Relaxed structures from a DFT study of gaseous dmae; name: 2-dimethylaminoethoxyl radical

They can include metastable forms and fragments. An ion may have rearranged or come apart. Learned potentials proposed many of the starting structures.

The neutral form of the molecule with SMILES CN(C)CC[O] (4 C, 10 H, 1 N and 1 O atoms, doublet), relaxed in ωB97X-D3(BJ):
16
pbc="F F F"
C -0.439 -1.47 0.659
N -0.383 -0.024 0.749
C -1.502 0.632 0.098
C 0.897 0.526 0.439
C 1.318 0.509 -1.099
O 1.369 -0.757 -1.55
H 0.336 -1.915 1.3
H -0.269 -1.825 -0.38
H -1.422 -1.825 1.003
H -1.421 1.723 0.222
H -1.562 0.407 -0.987
H -2.444 0.304 0.564
H 0.929 1.589 0.727
H 1.674 -0.016 0.998
H 0.598 1.15 -1.651
H 2.32 0.99 -1.091

The cation of the molecule with SMILES CN(C)CC[O] (4 C, 10 H, 1 N and 1 O atoms, charge +1, singlet), relaxed in ωB97X-D3(BJ):
16
pbc="F F F"
C -0.979 -1.309 0.566
N -0.737 -0.078 0.352
C -1.69 0.812 -0.332
C 0.581 0.505 0.701
C 1.583 0.226 -0.413
O 1.642 -1.178 -0.554
H -0.23 -1.926 1.069
H 2.324 -1.421 -1.192
H -1.934 -1.738 0.246
H -1.966 1.622 0.357
H -1.198 1.235 -1.218
H -2.58 0.247 -0.63
H 0.445 1.582 0.862
H 0.918 0.04 1.638
H 1.272 0.72 -1.352
H 2.549 0.661 -0.103

The anion of the molecule with SMILES CN(C)CC[O] (4 C, 10 H, 1 N and 1 O atoms, charge -1, singlet), relaxed in ωB97X-D3(BJ):
16
pbc="F F F"
C 0.397 1.019 1.055
N 0.561 0.253 -0.172
C 1.813 -0.467 -0.167
C -0.578 -0.639 -0.413
C -1.925 0.08 -0.701
O -2.462 0.776 0.318
H 0.524 0.377 1.961
H -0.63 1.424 1.067
H 1.153 1.826 1.099
H 1.868 -1.234 0.647
H 1.965 -0.987 -1.128
H 2.654 0.234 -0.018
H -0.318 -1.265 -1.289
H -0.721 -1.323 0.46
H -2.584 -0.767 -1.085
H -1.716 0.695 -1.633

The neutral form of the molecule with SMILES CN(C)CC=O (4 C, 9 H, 1 N and 1 O atoms, singlet), relaxed in ωB97X-D3(BJ):
15
pbc="F F F"
C 1.694 -0.468 0.033
N 0.344 -0.098 -0.361
C 0.206 1.345 -0.495
C -0.655 -0.642 0.539
C -2.039 -0.591 -0.08
O -3.058 -0.465 0.551
H 2.413 -0.086 -0.709
H 1.789 -1.564 0.065
H 1.979 -0.064 1.028
H 0.393 1.881 0.461
H -0.809 1.602 -0.834
H 0.917 1.719 -1.247
H -0.439 -1.712 0.707
H -0.685 -0.152 1.535
H -2.05 -0.707 -1.193

The cation of the molecule with SMILES CN(C)CC=O (4 C, 9 H, 1 N and 1 O atoms, charge +1, doublet), relaxed in ωB97X-D3(BJ):
15
pbc="F F F"
C 1.321 -0.699 0.628
N 0.123 0.098 0.513
C 0.236 1.536 0.478
C -1.079 -0.518 0.035
C -1.053 -0.627 -1.521
O -0.135 -0.247 -2.182
H 2.027 -0.22 1.319
H 1.781 -0.746 -0.381
H 1.072 -1.717 0.956
H 1.015 1.87 1.177
H -0.731 2.001 0.71
H 0.536 1.817 -0.553
H -1.182 -1.535 0.445
H -1.96 0.078 0.321
H -1.971 -1.093 -1.945
